Relaxed structures from a DFT study of an N vacancy near the interface of Si4O5N2 on Si(001)

They can include metastable forms and reference structures, such as a clean host or a free molecule. Learned potentials proposed many of the starting structures, and made any amorphous part.

A periodic cell (H12N43O108Si308, net moment 1 μB), relaxed in HSE06:
471
Lattice="11.5491 11.5491 0 -11.5491 11.5491 0 -0.5436 -0.5228 28.8671" pbc="T T T"
O -0.632 7.279 0.161
O -0.64 18.816 0.154
O 3.302 11.317 0.346
O -11.158 11.351 0.331
O 0.392 11.353 0.332
O -8.245 11.32 0.351
Si -1.249 11.419 0.523
Si 10.299 11.415 0.524
Si -2.246 3.828 0.571
O 5.156 6.031 0.615
Si -6.605 11.249 0.639
Si 4.943 11.246 0.632
Si -2.248 15.38 0.575
O 5.153 17.578 0.619
Si 2.195 3.567 0.662
Si -6.971 7.537 0.683
Si 4.577 7.538 0.676
Si 2.196 15.113 0.665
Si -6.367 14.842 0.833
Si 5.181 14.838 0.831
Si -2.073 7.444 1
Si 2.277 7.584 1.04
Si -2.08 18.989 0.991
Si 2.277 19.134 1.04
Si -9.704 11.351 1.141
Si 1.846 11.351 1.141
Si -1.985 13.337 1.831
Si 9.565 13.335 1.83
O -6 8.07 1.876
O 5.556 8.075 1.86
Si 1.795 5.524 2.044
Si -1.993 9.573 1.973
Si 9.555 9.567 1.97
Si 1.799 17.073 2.045
Si -6.066 13.012 2.14
Si 5.482 13.008 2.137
Si -6.081 16.788 2.055
Si 5.467 16.783 2.057
Si -2.168 5.512 2.226
Si -9.707 13.38 2.242
Si 1.844 13.379 2.245
Si -2.168 17.064 2.228
Si -6.016 9.664 2.307
Si 5.533 9.665 2.302
Si 1.817 9.422 2.396
Si 1.818 20.971 2.397
Si -3.968 13.269 3.271
Si 7.58 13.268 3.269
Si -0.192 1.859 3.422
Si -4.154 5.598 3.426
Si -0.15 5.557 3.437
Si -3.93 9.648 3.4
Si 7.618 9.648 3.397
Si -0.191 13.409 3.423
Si -4.154 17.149 3.426
Si -0.148 17.108 3.437
Si 3.648 5.561 3.522
Si -0.211 9.453 3.528
Si 3.649 17.109 3.525
Si -0.212 20.998 3.526
Si -7.85 13.274 3.64
Si 3.701 13.272 3.642
Si -7.861 9.567 3.756
Si 3.688 9.566 3.753
Si -4.05 7.606 4.714
Si 7.497 7.607 4.713
Si -4.052 15.196 4.743
Si 7.497 15.194 4.743
Si -0.197 7.496 4.823
Si -0.187 11.448 4.791
Si 11.36 11.444 4.787
Si -3.967 11.482 4.824
Si 7.581 11.482 4.823
Si -0.192 19.044 4.825
Si -0.174 3.702 4.868
Si 3.695 7.514 4.886
Si -7.851 15.234 4.925
Si 3.7 15.233 4.928
Si -0.172 15.253 4.868
Si 3.699 19.063 4.888
Si 3.64 11.449 5.062
Si -7.909 11.451 5.063
Si -2.144 7.531 6.146
Si -2.144 19.08 6.143
Si -2.137 3.698 6.17
Si 1.743 3.681 6.241
Si 1.731 7.534 6.195
Si -5.907 7.555 6.195
Si 5.638 7.556 6.193
Si -5.891 11.426 6.227
Si -2.074 11.444 6.197
Si 5.657 11.426 6.227
Si 9.474 11.443 6.196
Si -5.905 15.221 6.221
Si -2.136 15.248 6.169
Si 1.745 15.233 6.243
Si 5.645 15.22 6.224
Si 1.737 19.082 6.199
Si -9.888 11.43 6.256
Si 1.664 11.437 6.26
Si -2.133 5.627 7.547
Si -2.107 9.481 7.516
Si 1.703 9.478 7.54
Si 9.442 9.479 7.513
Si -2.131 17.177 7.545
Si 1.711 21.025 7.544
Si 1.714 1.775 7.61
Si -5.901 5.624 7.56
Si 1.739 5.626 7.582
Si -5.93 9.484 7.559
Si 5.613 9.484 7.558
Si -5.924 13.316 7.597
Si -2.097 13.341 7.575
Si 1.719 13.332 7.618
Si 5.623 13.315 7.599
Si 9.449 13.34 7.575
Si -5.905 17.174 7.557
Si 1.748 17.175 7.588
Si -0.2 5.631 8.931
Si 3.691 5.63 8.915
Si -7.896 9.5 8.879
Si -4.011 9.495 8.918
Si -0.196 9.491 8.909
Si 3.641 9.504 8.874
Si 7.536 9.491 8.911
Si -7.879 13.293 8.909
Si -4.014 13.309 8.947
Si 3.674 13.306 8.922
Si 7.532 13.309 8.947
Si -4.018 17.179 8.949
Si -0.195 17.183 8.928
Si 3.702 17.178 8.925
Si -0.193 21.036 8.904
Si -0.191 1.779 8.96
Si -4.016 5.63 8.956
Si -0.19 13.332 8.963
Si 3.649 7.598 10.245
Si -7.884 15.212 10.243
Si -0.176 -0.16 10.311
Si -4.03 3.681 10.282
Si -0.182 3.694 10.297
Si -7.885 7.596 10.255
Si -4.019 7.585 10.283
Si -0.18 7.59 10.273
Si 7.526 7.582 10.277
Si -7.881 11.389 10.291
Si -4.024 11.396 10.33
Si -0.182 11.395 10.319
Si 3.646 11.392 10.288
Si 7.52 11.391 10.32
Si -4.028 15.233 10.276
Si -0.175 15.249 10.295
Si 3.687 15.222 10.272
Si -0.175 19.138 10.272
Si -2.117 3.642 11.623
Si 1.763 3.657 11.634
Si -2.09 7.612 11.631
Si 1.74 7.564 11.65
Si -5.965 7.663 11.612
Si 5.57 7.657 11.593
Si -5.972 15.212 11.596
Si -2.11 15.205 11.618
Si 1.768 15.214 11.638
Si 5.603 15.227 11.643
Si 1.749 19.111 11.648
Si -2.091 19.157 11.622
Si -9.784 11.385 11.682
Si -5.976 11.402 11.679
Si -2.096 11.407 11.696
Si 1.75 11.394 11.697
Si 5.556 11.397 11.654
Si 9.454 11.395 11.68
Si -2.074 5.617 12.838
Si -6.014 5.696 12.847
Si 5.485 5.667 12.788
Si -2.078 17.174 12.844
Si 1.743 5.59 12.955
Si -5.973 13.327 13.036
Si 5.578 13.298 13.037
Si 1.753 17.145 12.96
Si -2.107 1.755 13.061
Si 1.743 1.755 13.061
Si -9.734 9.466 13.066
Si -5.93 9.527 13.114
Si -2.104 9.5 13.079
Si 1.792 9.467 13.074
Si 5.597 9.527 13.084
Si 9.445 9.493 13.065
Si -2.106 13.331 13.066
Si 1.731 13.324 13.076
Si -4.037 5.765 14.037
Si -4.094 17.292 13.964
Si -0.221 5.444 14.244
Si 3.681 5.668 14.291
Si -0.219 17.022 14.257
Si 3.69 17.232 14.304
Si -0.188 1.707 14.445
Si -0.157 9.429 14.4
Si 7.501 13.236 14.416
Si -4.051 13.322 14.412
Si -7.877 13.367 14.434
Si 3.671 13.37 14.432
Si -0.141 20.986 14.37
Si -7.832 9.465 14.527
Si 3.703 9.464 14.512
Si -3.994 9.631 14.52
Si 7.532 9.623 14.475
Si -0.202 13.3 14.471
Si -4.214 3.844 15.28
Si -4.196 15.463 15.334
Si -0.134 7.367 15.528
Si 7.426 7.52 15.459
Si -0.112 18.956 15.525
Si -4.025 7.542 15.58
Si 3.598 3.812 15.738
Si 3.607 15.368 15.735
Si -0.271 3.618 15.826
Si 3.721 7.471 15.847
Si -11.724 11.301 15.8
Si -0.188 11.329 15.807
Si -7.806 11.458 15.815
Si 3.732 11.454 15.802
Si -7.818 7.477 15.874
Si -0.285 15.229 15.866
Si 7.64 11.449 16.092
Si -3.925 11.557 16.057
Si -2.16 18.66 16.531
Si -2.483 3.852 16.751
Si -2.074 7.073 16.769
Si -2.477 15.568 16.84
Si -5.951 16.007 16.802
Si 5.625 15.987 16.781
Si -5.767 6.791 16.944
Si 5.755 6.804 16.93
Si 1.683 6.872 16.915
Si 1.682 18.442 16.943
Si -9.796 11.725 17.015
Si 1.749 11.742 17.014
H -9.829 13.225 17.017
H 1.732 13.241 17.01
Si 1.691 4.367 17.057
Si 1.706 15.939 17.055
Si -5.962 11.544 17.313
Si 5.574 11.493 17.298
N -2.268 5.423 17.415
Si 9.731 11.278 17.514
Si -1.872 11.515 17.472
N -2.242 17.18 17.478
O -3.232 2.738 17.776
O -3.239 14.435 17.83
O 1.396 7.83 18.224
O -6.162 10.147 18.209
O 5.331 10.092 18.174
O 6.043 15.478 18.319
O 1.354 19.389 18.258
N -1.8 7.633 18.404
O 9.755 9.883 18.381
O -2.081 10.233 18.444
N -5.898 12.93 18.426
N 5.654 12.874 18.419
O -5.549 15.529 18.358
O 1.955 3.696 18.541
O -5.257 6.973 18.498
O 6.274 7.007 18.478
O -1.323 12.67 18.531
O 1.993 15.256 18.528
O -1.376 0.9 18.603
Si 6.906 14.13 18.59
Si -4.654 14.199 18.622
Si -1.864 6.012 18.948
Si -1.797 17.873 18.972
Si 1.849 11.492 19.349
Si -2.169 8.941 19.41
Si -9.702 11.492 19.352
O -0.371 17.209 19.413
O -0.435 5.452 19.463
O -8.107 8.683 19.52
Si 4.434 9.925 19.539
Si -7.107 9.964 19.539
Si -2.015 20.234 19.48
O 3.421 8.656 19.584
N 3.564 11.431 19.608
N -7.984 11.462 19.597
Si 1.814 8.363 19.684
Si 1.845 19.931 19.698
Si -7.016 12.891 19.786
Si 4.541 12.857 19.781
N 1.016 1.465 19.931
Si -4.413 7.074 19.882
N 1.046 13.037 19.931
Si -4.42 18.608 19.858
Si 1.888 3.025 20.02
N 7.87 8.637 19.962
N -3.753 8.678 20.012
N 1.192 9.983 20.037
Si -0.679 12.865 20.028
Si 1.922 14.591 20.008
Si -0.703 1.231 20.063
N -3.073 5.935 20.13
N -10.331 9.989 20.067
O -4.154 13.877 20.115
O 7.386 13.868 20.102
N -3.055 17.503 20.086
N -8.099 14.065 20.57
N 3.48 14.062 20.559
O 1.351 7.095 20.674
O -1.172 9.025 20.74
O 1.432 18.675 20.719
Si 0.431 5.702 20.816
O -6.14 9.72 20.809
O 5.471 9.679 20.751
O 7.579 11.25 20.767
O -4.001 11.255 20.839
Si 0.468 17.306 20.802
O -1.09 20.503 20.847
O -1.428 2.426 20.889
H 6.132 6.847 20.91
H -5.415 6.856 20.928
O -0.928 11.532 20.894
O -1.395 14.028 20.903
O 1.299 15.863 20.917
O 1.295 4.285 20.961
Si 7.076 9.73 21.006
O 10.636 11.487 20.997
Si -4.538 9.748 21.076
Si -0.092 10.184 21.165
Si -4.513 12.747 21.241
Si 7.042 12.722 21.215
Si -0.044 21.703 21.228
N -6.194 12.732 21.335
N 5.363 12.688 21.328
Si -2.543 5.641 21.734
Si -2.529 17.211 21.695
N -0.809 5.881 22.031
N -0.792 17.447 22.009
H -8.651 12.053 22.091
H 2.896 12.059 22.077
Si 3.877 13.146 22.061
Si -7.686 13.156 22.07
O -2.901 4.137 22.202
O -2.9 15.717 22.183
Si -2.306 2.642 22.259
Si -2.297 14.227 22.258
O 7.972 13.191 22.449
O 7.354 9.254 22.544
O -3.568 13.227 22.458
O -3.465 18.226 22.547
O -3.478 6.669 22.567
O -4.244 9.253 22.602
O -10.925 10.336 22.699
O 0.549 10.357 22.656
Si -4.337 7.804 23.321
Si 7.233 7.822 23.293
O -5.925 7.429 23.379
O 5.64 7.462 23.356
O -1.394 2.417 23.564
O -7.603 13.59 23.641
O 3.956 13.579 23.632
O -1.396 14 23.573
H 1.244 4.73 23.729
Si -0.6 6.164 23.722
H 1.241 16.278 23.727
Si -0.592 17.725 23.706
O -0.757 7.744 24.09
Si 1.006 10.884 24.147
O -0.739 19.305 24.082
Si -10.516 10.882 24.191
N 0.846 5.456 24.308
O 3.232 8.089 24.338
H -4.48 15.941 24.325
N 0.848 17.01 24.302
H -4.476 4.372 24.354
O -1.917 5.537 24.45
O -8.324 8.087 24.363
O -9.02 11.487 24.399
O 2.506 11.492 24.36
O -1.909 17.101 24.435
O 0.057 0.541 24.618
O 0.039 12.091 24.594
Si -6.843 7.513 24.708
Si 4.715 7.519 24.684
Si -1.058 1.652 24.944
N -3.729 7.748 24.922
Si -7.952 12.598 24.924
Si 3.585 12.585 24.907
Si -1.066 13.208 24.938
N -3.723 19.308 24.902
N 0.882 9.482 25.119
N -4.441 4.953 25.178
N -4.436 16.505 25.16
N 0.886 21.034 25.163
Si -3.171 6.091 25.316
Si -3.168 17.647 25.297
O -6.94 6.031 25.392
O 4.619 6.031 25.357
Si -0.637 8.753 25.358
O -6.623 11.829 25.431
O 4.907 11.804 25.42
Si -0.636 20.301 25.363
Si 2.199 8.495 25.541
O -1.76 9.903 25.468
O 9.788 9.901 25.47
Si -9.353 8.486 25.572
O -2.334 12.459 25.611
O 9.223 12.456 25.62
N -6.174 8.622 25.84
N 5.376 8.618 25.83
O -0.537 2.77 25.977
Si 1.342 5.543 25.959
Si -4.493 8.834 26.043
Si 7.057 8.834 26.03
N -4.276 10.555 26.046
N 7.27 10.556 26.035
O -0.532 14.305 25.985
Si 1.337 17.083 25.957
O -8.499 13.515 26.137
O 3.048 13.503 26.125
Si -5.81 5.146 26.181
O 1.807 7.069 26.205
Si -5.807 16.698 26.162
O 1.803 18.605 26.223
Si -2.646 11.013 26.267
Si 8.9 11.01 26.268
O 2.477 4.473 26.388
O 2.467 16.005 26.381
O -0.647 7.91 26.731
O -8.591 9.348 26.692
O 2.957 9.361 26.66
Si -5.62 11.47 26.67
Si 5.92 11.462 26.658
O -0.654 19.447 26.728
N -6.447 15.234 26.802
N 5.097 15.227 26.806
N -2.673 6.167 26.937
N -2.679 17.712 26.922
N -0.001 5.246 27.003
Si -8.142 14.85 27.018
Si 3.402 14.838 27.012
N -0.006 16.784 26.999
Si -7.091 9.096 27.198
Si 4.45 9.094 27.183
Si -0.402 3.607 27.346
O 6.461 12.845 27.306
O -5.074 12.851 27.321
Si -0.404 15.147 27.349
O -5.242 6.027 27.432
Si -1.084 6.508 27.425
O -5.249 17.584 27.413
Si -1.092 18.045 27.418
O 7.46 8.379 27.541
O -4.093 8.379 27.555
Si -3.912 6.797 27.946
N -6.455 10.541 27.896
N 5.09 10.534 27.888
O -2.323 11.019 27.859
O 9.218 11.011 27.861
Si -5.48 14.307 27.941
Si 6.067 14.298 27.939
Si -3.915 18.345 27.932
O 0.709 2.841 28.221
O 4.373 7.894 28.245
O 0.705 14.386 28.229
O -1.677 3.58 28.304
O -7.152 7.897 28.261
O -1.682 15.123 28.302
O -4.128 3.419 28.506
H 1.217 7.291 28.548
O -4.131 14.984 28.515
H 1.211 18.84 28.552
N 3.182 14.544 28.728
N -8.365 14.553 28.732

A periodic cell (H12N43O108Si308, charge -1), relaxed in HSE06:
471
Lattice="11.5491 11.5491 0 -11.5491 11.5491 0 -0.5436 -0.5228 28.8671" pbc="T T T"
O -0.647 18.828 0.136
O -0.63 7.282 0.161
O 3.298 11.32 0.347
O -11.161 11.354 0.334
O 0.388 11.353 0.328
O -8.252 11.316 0.351
Si -1.253 11.421 0.519
Si 10.295 11.414 0.528
Si -2.246 3.827 0.568
O 5.156 6.035 0.615
Si -6.61 11.248 0.635
Si 4.941 11.249 0.63
Si -2.251 15.379 0.567
O 5.146 17.581 0.618
Si 2.201 3.569 0.665
Si -6.981 7.54 0.68
Si 4.579 7.543 0.674
Si 2.189 15.118 0.664
Si -6.366 14.845 0.821
Si 5.175 14.841 0.834
Si -2.07 7.446 1.003
Si 2.279 7.586 1.044
Si -2.084 18.993 0.979
Si 2.27 19.134 1.049
Si -9.708 11.352 1.145
Si 1.842 11.353 1.14
Si -1.984 13.338 1.832
Si 9.567 13.336 1.835
O -5.992 8.078 1.856
O 5.561 8.081 1.855
Si 1.804 5.525 2.05
Si -1.991 9.575 1.976
Si 9.556 9.568 1.975
Si -6.066 13.015 2.132
Si 5.481 13.01 2.139
Si -6.079 16.787 2.052
Si 5.465 16.786 2.056
Si 1.794 17.072 2.051
Si -2.162 5.511 2.226
Si -9.703 13.382 2.246
Si 1.841 13.381 2.245
Si -2.171 17.066 2.22
Si -6.014 9.666 2.304
Si 5.535 9.67 2.301
Si 1.818 9.425 2.399
Si 1.816 20.974 2.404
Si -3.968 13.269 3.272
Si 7.581 13.27 3.274
Si -0.187 1.86 3.428
Si -4.151 5.597 3.425
Si -0.144 5.555 3.441
Si -3.93 9.65 3.403
Si 7.618 9.651 3.403
Si -0.19 13.407 3.429
Si -4.152 17.149 3.426
Si -0.153 17.106 3.439
Si 3.656 5.56 3.527
Si -0.208 9.454 3.533
Si 3.649 17.108 3.528
Si -0.212 21.002 3.534
Si -7.843 13.275 3.642
Si 3.7 13.272 3.644
Si -7.858 9.567 3.757
Si 3.692 9.568 3.755
Si -4.047 7.605 4.714
Si 7.503 7.606 4.714
Si -4.048 15.196 4.747
Si 7.5 15.195 4.748
Si -0.188 7.495 4.826
Si -0.179 11.448 4.802
Si 11.368 11.45 4.8
Si -3.964 11.483 4.831
Si 7.583 11.485 4.832
Si -0.193 19.044 4.827
Si -0.165 3.702 4.877
Si 3.706 7.515 4.889
Si -7.842 15.233 4.933
Si 3.702 15.232 4.932
Si -0.171 15.251 4.875
Si 3.699 19.063 4.89
Si 3.645 11.449 5.068
Si -7.9 11.451 5.066
Si -2.138 7.53 6.145
Si -2.14 19.08 6.149
Si -2.131 3.696 6.175
Si 1.743 7.532 6.199
Si -5.906 7.554 6.195
Si 5.649 7.555 6.196
Si -5.886 11.428 6.239
Si -2.069 11.446 6.206
Si 5.659 11.429 6.241
Si 9.479 11.443 6.205
Si -5.898 15.221 6.233
Si -2.133 15.247 6.178
Si 5.647 15.219 6.231
Si 1.737 19.083 6.2
Si 1.754 3.682 6.253
Si -9.873 11.44 6.27
Si 1.675 11.433 6.275
Si 1.749 15.229 6.252
Si -2.124 5.627 7.548
Si -2.098 9.477 7.516
Si 9.45 9.477 7.522
Si 1.714 21.026 7.547
Si 1.736 1.784 7.636
Si -5.9 5.626 7.563
Si 1.758 5.628 7.592
Si -5.929 9.479 7.564
Si 1.725 9.468 7.552
Si 5.63 9.479 7.565
Si -5.915 13.318 7.615
Si -2.09 13.344 7.59
Si 1.729 13.329 7.634
Si 5.625 13.32 7.618
Si 9.458 13.339 7.586
Si -5.89 17.178 7.567
Si -2.127 17.178 7.554
Si 1.745 17.177 7.589
Si -0.186 5.632 8.93
Si 3.713 5.636 8.931
Si -7.898 9.496 8.885
Si -4.004 9.49 8.914
Si -0.182 9.483 8.907
Si 3.669 9.484 8.889
Si 7.548 9.487 8.927
Si -0.193 17.185 8.938
Si 3.696 17.183 8.924
Si -0.185 21.036 8.914
Si -0.18 1.776 8.973
Si -4.011 5.63 8.951
Si -7.856 13.311 8.951
Si -4.005 13.315 8.966
Si -0.181 13.334 8.979
Si 3.679 13.307 8.955
Si 7.541 13.304 8.96
Si -4.006 17.183 8.967
Si -0.171 -0.164 10.329
Si -4.023 3.685 10.279
Si -0.163 3.698 10.298
Si -7.899 7.592 10.265
Si -4.012 7.581 10.281
Si -0.162 7.585 10.275
Si 3.688 7.588 10.285
Si 7.545 7.584 10.304
Si -7.884 11.38 10.304
Si -4.018 11.386 10.328
Si -0.165 11.383 10.315
Si 3.683 11.367 10.299
Si 7.537 11.384 10.339
Si -7.833 15.244 10.291
Si -4.012 15.241 10.301
Si 3.668 15.245 10.291
Si -0.173 15.257 10.313
Si -0.174 19.14 10.285
Si -2.103 3.649 11.614
Si 1.786 3.665 11.636
Si -2.078 7.607 11.624
Si -5.968 7.659 11.599
Si -2.1 15.212 11.646
Si 5.6 15.237 11.627
Si 1.759 7.558 11.66
Si 5.612 7.644 11.655
Si -9.785 11.371 11.706
Si -5.973 11.392 11.674
Si -2.083 11.389 11.683
Si 1.78 11.368 11.681
Si 5.588 11.368 11.69
Si 9.464 11.385 11.708
Si 1.752 15.244 11.681
Si -5.918 15.262 11.674
Si 1.737 19.105 11.673
Si -2.076 19.168 11.653
Si -2.056 5.616 12.837
Si -6.01 5.698 12.839
Si 5.623 5.707 12.947
Si -2.05 17.186 12.877
Si 1.775 5.587 12.967
Si -5.958 13.317 13.027
Si -2.093 13.305 13.049
Si 1.763 13.297 13.038
Si 5.572 13.31 13.009
Si 1.705 17.173 13.045
Si -2.094 1.77 13.052
Si -9.766 9.449 13.101
Si -5.935 9.511 13.102
Si -2.102 9.487 13.073
Si 1.813 9.458 13.084
Si 9.454 9.493 13.122
Si -9.781 13.312 13.055
Si 5.653 9.503 13.159
Si -4.027 5.773 14.025
Si -0.201 5.445 14.246
Si -3.934 17.367 14.178
Si 3.713 5.663 14.316
Si 3.699 17.23 14.303
Si -0.164 1.732 14.424
Si -0.148 9.418 14.393
Si -4.043 13.289 14.384
Si -0.157 13.253 14.406
Si 7.486 13.286 14.366
Si -7.858 13.361 14.437
Si 3.681 13.364 14.42
Si -0.279 17.048 14.378
Si -7.842 9.443 14.514
Si 3.724 9.449 14.534
Si -4.004 9.615 14.499
Si -0.155 20.957 14.458
Si 7.585 9.586 14.602
Si -4.224 3.866 15.272
Si -4.103 15.42 15.365
Si -0.113 7.364 15.53
Si -4.011 7.537 15.567
Si 3.599 15.361 15.724
Si -0.213 18.968 15.732
Si -0.261 3.623 15.829
Si 3.632 3.802 15.755
Si -0.186 11.317 15.791
Si -11.725 11.353 15.794
Si -7.832 11.429 15.796
Si 3.735 11.455 15.801
Si -0.303 15.122 15.828
Si -3.867 19.098 15.807
Si -7.808 7.466 15.871
Si 3.76 7.455 15.872
Si -3.938 11.515 16.04
Si 7.621 11.572 16.05
Si -2.49 3.861 16.738
Si -2.06 7.074 16.767
Si -5.877 15.958 16.78
Si 5.608 16.002 16.773
Si -5.758 6.799 16.933
Si 1.707 6.867 16.918
Si 1.699 18.417 16.945
Si 5.798 6.771 16.966
Si 1.744 11.736 16.999
Si -9.8 11.75 17.023
H -9.793 13.25 17.014
H 1.724 13.235 16.988
Si -2.483 14.964 16.95
Si 1.68 15.9 17.033
Si 1.714 4.364 17.06
Si -6.008 11.455 17.294
Si 5.57 11.537 17.303
Si -1.981 18.983 17.309
N -2.257 5.422 17.411
Si -1.899 11.476 17.444
Si 9.685 11.617 17.436
O -3.543 13.654 17.405
O -3.277 2.767 17.76
O 1.396 7.824 18.224
O -6.223 10.071 18.205
O 5.338 10.137 18.184
O -5.435 15.391 18.284
O 6.018 15.516 18.322
O 1.435 19.375 18.262
N -1.793 7.625 18.406
O -2.08 10.21 18.443
O 9.472 10.378 18.447
N -6.007 12.824 18.414
N 5.628 12.915 18.427
N -2.227 15.639 18.391
O -1.28 1.212 18.498
O -5.24 6.975 18.486
O -1.327 12.634 18.498
Si -4.688 13.968 18.515
O 2.005 15.238 18.506
O 1.969 3.708 18.552
O 6.195 6.929 18.553
Si 6.876 14.168 18.596
Si -1.903 17.174 18.766
Si -1.855 6.005 18.946
Si -2.172 20.508 19.216
Si 1.833 11.507 19.335
Si -2.163 8.929 19.416
Si -9.709 11.493 19.363
O -0.361 17.331 19.366
O -0.427 5.448 19.468
Si 4.42 9.962 19.535
O -8.099 8.649 19.615
O 3.419 8.682 19.562
Si -7.119 9.934 19.573
N -8.01 11.419 19.647
N 3.546 11.463 19.604
Si 1.816 8.376 19.676
Si 1.847 19.922 19.715
N 7.786 8.75 19.847
Si -7.045 12.845 19.794
Si 4.513 12.891 19.786
Si -4.382 18.675 19.841
Si -4.41 7.066 19.876
N 1.028 13.043 19.909
Si -0.683 1.322 20.021
N 1.042 1.484 19.958
Si 1.913 3.037 20.031
N -3.745 8.663 20.027
N -10.347 9.985 20.036
N 1.19 9.99 20.027
Si -0.7 12.867 19.997
O -4.107 13.749 19.997
Si 1.889 14.605 19.995
N -3.067 5.927 20.126
O 7.376 13.905 20.103
N -2.97 17.687 20.053
N -8.082 14.063 20.576
N 3.446 14.086 20.569
O -1.168 20.536 20.57
O 1.357 7.107 20.673
O -1.165 9.015 20.744
O 1.423 18.693 20.744
Si 0.442 5.711 20.816
O -6.12 9.725 20.824
O 5.425 9.737 20.777
O 7.548 11.292 20.787
O 10.593 11.512 20.841
Si 0.437 17.339 20.757
O -1.406 2.468 20.92
H -5.414 6.836 20.919
O -3.966 11.231 20.883
O -0.936 11.526 20.864
O -1.378 14.008 20.919
O 1.267 15.884 20.883
O 1.317 4.301 20.971
H 6.229 6.952 20.954
Si 7.036 9.773 20.984
Si -4.523 9.735 21.094
Si -0.13 21.703 21.102
Si -0.096 10.19 21.152
Si -4.495 12.734 21.207
Si 7.021 12.765 21.221
N -6.177 12.725 21.322
N 5.342 12.737 21.334
Si -2.506 17.277 21.638
Si -2.537 5.648 21.729
N -0.804 5.886 22.031
N -0.785 17.468 21.997
H -8.618 12.053 22.093
H 2.884 12.075 22.084
Si -7.66 13.158 22.071
Si 3.851 13.175 22.064
O -2.887 15.766 22.091
O -2.91 4.157 22.218
Si -2.307 14.271 22.229
Si -2.311 2.665 22.27
O -3.595 13.292 22.423
O 7.353 9.253 22.502
O 7.961 13.223 22.453
O -3.467 6.676 22.569
O -4.24 9.246 22.623
O -11.072 10.333 22.624
O 0.542 10.364 22.647
O -3.448 18.237 22.553
O 5.632 7.476 23.347
Si -4.335 7.796 23.329
Si 7.228 7.83 23.267
O -5.921 7.414 23.38
O -1.417 2.442 23.588
O -7.597 13.587 23.645
O 3.932 13.599 23.64
O -1.451 14.044 23.581
H 1.252 4.75 23.717
Si -0.603 6.17 23.72
H 1.349 16.419 23.666
Si -0.602 17.719 23.688
O -0.764 7.75 24.088
Si -10.572 10.869 24.105
Si 0.985 10.899 24.138
O -0.783 19.3 24.066
N 0.844 5.462 24.305
O -8.324 8.078 24.343
O 3.221 8.098 24.334
O -9.074 11.494 24.336
H -4.492 15.954 24.308
N 0.839 17.016 24.3
H -4.475 4.37 24.36
O 2.482 11.509 24.369
O -1.907 17.089 24.436
O -1.913 5.542 24.461
O 0.017 0.525 24.577
O 0.005 12.106 24.563
Si -6.847 7.505 24.702
Si 4.707 7.529 24.673
Si -1.069 1.651 24.945
N -3.736 7.741 24.933
Si -7.991 12.579 24.901
Si 3.567 12.599 24.909
Si -1.098 13.226 24.921
N -3.735 19.319 24.885
N 0.869 9.495 25.117
N -4.444 16.513 25.147
N 0.872 21.022 25.092
N -4.439 4.947 25.186
O 4.611 6.04 25.349
Si -3.172 6.088 25.324
Si -3.173 17.656 25.275
Si -0.652 20.3 25.336
O -6.942 6.024 25.389
Si -0.648 8.759 25.356
O -6.674 11.788 25.421
O 4.891 11.816 25.42
Si -9.365 8.492 25.537
Si 2.186 8.504 25.535
O -1.775 9.905 25.47
O 9.78 9.907 25.47
O -2.355 12.462 25.604
O 9.216 12.464 25.64
N -6.186 8.614 25.84
N 5.364 8.627 25.823
Si 1.334 17.094 25.949
O -0.515 2.751 25.983
Si 1.338 5.546 25.955
Si -4.505 8.829 26.048
Si 7.047 8.839 26.016
N -4.293 10.552 26.042
N 7.261 10.562 26.031
O -0.55 14.299 25.988
O -8.517 13.505 26.122
O 3.037 13.512 26.134
Si -5.814 16.703 26.149
Si -5.812 5.146 26.184
O 1.798 7.075 26.201
O 1.807 18.617 26.216
Si -2.663 11.018 26.262
Si 8.892 11.011 26.272
O 2.47 4.471 26.381
O 2.466 16.021 26.387
O -0.655 7.911 26.728
O -8.609 9.368 26.654
O 2.946 9.364 26.66
Si -5.649 11.46 26.653
Si 5.909 11.468 26.652
O -0.65 19.456 26.71
N -6.456 15.235 26.787
N 5.091 15.23 26.811
N -2.677 6.165 26.946
N -2.687 17.726 26.904
N -0.005 5.245 27
Si -8.15 14.841 27.001
Si 3.395 14.847 27.016
N -0.014 16.793 26.984
Si -7.119 9.097 27.185
Si 4.442 9.098 27.178
Si -0.402 3.604 27.344
O -5.107 12.847 27.29
O 6.454 12.848 27.306
Si -0.409 15.156 27.34
O -5.248 6.03 27.435
Si -1.087 6.509 27.425
O -5.255 17.58 27.407
Si -1.099 18.056 27.399
O 7.446 8.383 27.529
O -4.103 8.38 27.561
N -6.473 10.534 27.889
N 5.081 10.538 27.884
O -2.335 11.024 27.856
O 9.208 11.002 27.867
Si -5.487 14.305 27.921
Si 6.06 14.299 27.942
Si -3.922 18.35 27.917
Si -3.916 6.799 27.951
O 0.702 2.848 28.235
O -7.199 7.898 28.247
O 4.369 7.898 28.241
O 0.703 14.4 28.224
O -1.688 3.572 28.288
O -1.68 15.141 28.307
O -4.136 3.418 28.515
O -4.128 14.962 28.493
H 1.22 7.287 28.552
H 1.208 18.839 28.558
N -8.366 14.549 28.721
N 3.176 14.55 28.733
